Relaxed structures: I4/mmm MoSi2(001) on C2/m In2Si2O7(110)

7 cells of MoSi2(001) on 3 of In2Si2O7(110), with [110] along [001]; the film is strained by +4.1% and +2.1% in the plane and −0.5% along its normal. The learned potential PET-MAD placed the film on the substrate, for up to three pairs of terminations. DFT then relaxed up to 6 Å on each side of the interface, with the rest of the substrate held and the rest of the film rigid, and the same atoms of each slab alone.

The interface (24 In, 21 Mo, 84 O and 66 Si atoms), relaxed in r2SCAN+rVV10:
195
Lattice="4.7041 0 0 -2.2028 16.1759 0 0 0 44.8" pbc="T T F"
O 4.285 2.636 6.693
O 3.551 8.028 6.693
O 2.817 13.42 6.693
O 2.646 0.377 6.915
O 1.911 5.769 6.915
O 1.177 11.161 6.915
In 0.971 4 7.378
In 0.237 9.392 7.378
In -0.498 14.784 7.378
Si 3.389 1.642 7.631
Si 2.655 7.034 7.631
Si 1.921 12.426 7.631
O 2.287 2.641 8.386
O 1.553 8.033 8.386
O 0.819 13.425 8.386
O 4.352 1.056 8.813
O 3.618 6.448 8.813
O 2.883 11.84 8.813
O 0.311 4.264 9.338
O -0.423 9.656 9.338
O -1.157 15.048 9.338
Si 0.17 0.081 9.994
Si -0.564 5.473 9.994
Si -1.299 10.864 9.994
In 1.766 2.989 10.45
In 1.031 8.381 10.45
In 0.297 13.773 10.45
O 2.871 4.825 10.779
O 2.137 10.217 10.779
O 1.403 15.609 10.779
O 1.067 1.05 10.954
O 0.332 6.442 10.954
O -0.402 11.834 10.954
O 3.186 2.233 12.004
O 0.598 3.912 12.01
O 2.452 7.625 12.004
O -0.136 9.304 12.01
O 1.718 13.017 12.004
O -0.87 14.696 12.01
In 2.501 0.275 12.439
In 1.767 5.667 12.439
In 1.033 11.059 12.439
Si 4.108 3.252 12.889
Si 3.374 8.644 12.889
Si 2.64 14.036 12.889
O 3.186 4.385 13.621
O 2.452 9.777 13.621
O 1.717 15.169 13.621
O 0.149 2.394 14.031
O -0.585 7.785 14.031
O -1.319 13.178 14.031
O 1.817 0.402 14.441
O 1.082 5.794 14.441
O 0.348 11.186 14.441
Si 0.894 1.535 15.173
Si 0.16 6.927 15.173
Si -0.574 12.319 15.173
In 2.501 4.512 15.623
In 1.767 9.904 15.623
In 1.033 15.296 15.623
O 4.404 0.875 16.052
O 1.817 2.554 16.058
O 3.67 6.267 16.052
O 1.082 7.946 16.058
O 2.936 11.659 16.052
O 0.348 13.338 16.058
O 2.067 0.02 17.189
O 3.92 3.732 17.183
O 1.333 5.412 17.189
O 3.186 9.124 17.183
O 0.599 10.803 17.189
O 2.452 14.516 17.183
In 3.236 1.774 17.618
In 2.501 7.166 17.618
In 1.767 12.558 17.618
Si 0.138 4.751 18.068
Si -0.596 10.143 18.068
Si -1.33 15.535 18.068
O -0.049 0.493 18.801
O -0.784 5.885 18.801
O -1.518 11.277 18.801
O 0.883 3.893 19.21
O 0.149 9.285 19.21
O -0.585 14.677 19.21
O 2.551 1.901 19.62
O 1.817 7.293 19.62
O 1.082 12.685 19.62
Si 1.629 3.034 20.352
Si 0.894 8.426 20.352
Si 0.16 13.818 20.352
In 3.97 0.619 20.803
In 3.236 6.011 20.803
In 2.501 11.403 20.803
O 0.434 2.374 21.231
O 2.551 4.053 21.238
O -0.3 7.766 21.231
O 1.817 9.445 21.238
O -1.034 13.158 21.231
O 1.082 14.837 21.238
O -0.071 5.238 22.204
O 2.088 6.921 22.346
O -0.796 10.659 22.386
O 1.316 12.307 22.362
O -1.496 16.066 22.434
O 2.829 1.501 22.525
In 2.553 14.065 22.696
In 3.978 3.302 22.842
In 3.267 8.672 22.817
Si 0.839 6.244 23.104
Si 0.103 11.707 23.27
Si 1.573 0.905 23.381
O -0.015 7.311 23.991
O -0.816 12.839 24.003
O 0.631 2.048 24.086
O 1.465 5.153 24.111
O 0.818 10.885 24.463
O 1.803 14.252 24.552
O 2.218 0.063 24.654
O 2.533 8.834 24.718
O 3.342 3.687 24.909
Si 2.213 4.704 25.44
Si 1.668 9.947 25.43
Si 1.001 15.282 25.464
In -1.7 13.16 26.027
In 0.129 7.032 26.115
In -0.184 2.201 26.16
O 2.736 6.07 26.222
O 2.616 10.943 26.339
O 2.183 16.023 26.323
O 0.952 4.199 26.36
O 0.537 9.239 26.392
O 0.209 14.239 26.438
Si 2.581 2.048 27.963
Si 2.676 6.452 27.995
Si -2.167 15.947 28.049
Si 0.6 4.288 28.072
Si 0.388 9.158 28.094
Si 2.749 11.078 28.061
Si 0.408 13.698 28.085
Mo 0.355 6.669 29.003
Mo 2.735 13.57 29.025
Mo 0.326 2.024 29.256
Mo 2.732 8.937 29.337
Mo 0.391 11.308 29.334
Mo 2.753 4.311 29.365
Mo 0.362 15.926 29.362
Si 2.659 2.028 30.546
Si 2.742 6.642 30.542
Si 0.392 4.324 30.582
Si 0.38 8.951 30.57
Si 2.747 11.267 30.565
Si 0.391 13.606 30.569
Si -1.992 15.914 30.576
Si 0.309 2.032 31.866
Si 2.693 4.339 31.872
Si 0.36 6.649 31.855
Si 2.727 8.97 31.856
Si 0.39 11.27 31.857
Si 2.757 13.59 31.855
Si 0.422 15.911 31.868
Mo 2.659 2.033 33.139
Mo 0.329 4.344 33.139
Mo 2.702 6.655 33.139
Mo 0.371 8.966 33.139
Mo 2.745 11.276 33.139
Mo 0.414 13.587 33.139
Mo -1.917 15.898 33.139
Si 0.308 2.033 34.405
Si 2.682 4.344 34.405
Si 0.351 6.655 34.405
Si 2.724 8.966 34.405
Si 0.394 11.277 34.405
Si 2.767 13.587 34.405
Si 0.436 15.898 34.405
Si 2.665 2.034 35.685
Si 0.334 4.345 35.685
Si 2.708 6.656 35.685
Si 0.377 8.967 35.685
Si 2.75 11.278 35.685
Si 0.42 13.588 35.685
Si -1.911 15.899 35.685
Mo 0.31 2.033 36.953
Mo 2.684 4.344 36.953
Mo 0.353 6.655 36.953
Mo 2.727 8.966 36.953
Mo 0.396 11.277 36.953
Mo 2.769 13.588 36.953
Mo 0.438 15.898 36.953
Si 2.666 2.032 38.144
Si 0.335 4.343 38.144
Si 2.708 6.654 38.144
Si 0.378 8.964 38.144
Si 2.751 11.275 38.144
Si 0.42 13.586 38.144
Si -1.911 15.897 38.144

The strained slab of I4/mmm MoSi2(001) alone (21 Mo and 42 Si atoms), relaxed in r2SCAN+rVV10:
63
Lattice="4.7041 0 0 -2.2028 16.1759 0 0 0 23.04" pbc="T T F"
Si 2.642 2.066 6.525
Si 0.311 4.377 6.525
Si 2.685 6.688 6.525
Si 0.354 8.999 6.525
Si 2.727 11.31 6.525
Si 0.397 13.621 6.525
Si -1.934 15.931 6.525
Mo 0.29 2.066 7.681
Mo 2.663 4.377 7.681
Mo 0.332 6.688 7.681
Mo 2.706 8.999 7.681
Mo 0.375 11.31 7.681
Mo 2.748 13.62 7.681
Mo 0.418 15.931 7.681
Si 2.642 2.067 8.964
Si 0.311 4.377 8.964
Si 2.685 6.688 8.964
Si 0.354 8.999 8.964
Si 2.727 11.31 8.964
Si 0.397 13.621 8.964
Si -1.934 15.932 8.964
Si 0.29 2.066 10.236
Si 2.664 4.377 10.236
Si 0.333 6.688 10.236
Si 2.706 8.999 10.236
Si 0.376 11.31 10.236
Si 2.749 13.621 10.236
Si 0.418 15.931 10.236
Mo 2.642 2.066 11.525
Mo 0.311 4.377 11.525
Mo 2.685 6.688 11.525
Mo 0.354 8.999 11.525
Mo 2.728 11.31 11.525
Mo 0.397 13.62 11.525
Mo -1.934 15.931 11.525
Si 0.291 2.067 12.79
Si 2.664 4.377 12.79
Si 0.334 6.688 12.79
Si 2.707 8.999 12.79
Si 0.376 11.31 12.79
Si 2.75 13.621 12.79
Si 0.419 15.932 12.79
Si 2.648 2.067 14.07
Si 0.317 4.378 14.07
Si 2.69 6.689 14.07
Si 0.36 9 14.07
Si 2.733 11.311 14.07
Si 0.402 13.622 14.07
Si -1.929 15.933 14.07
Mo 0.293 2.067 15.338
Mo 2.667 4.378 15.338
Mo 0.336 6.688 15.338
Mo 2.709 8.999 15.338
Mo 0.379 11.31 15.338
Mo 2.752 13.621 15.338
Mo 0.421 15.932 15.338
Si 2.648 2.065 16.529
Si 0.318 4.376 16.529
Si 2.691 6.687 16.529
Si 0.36 8.998 16.529
Si 2.733 11.309 16.529
Si 0.403 13.619 16.529
Si -1.928 15.93 16.529
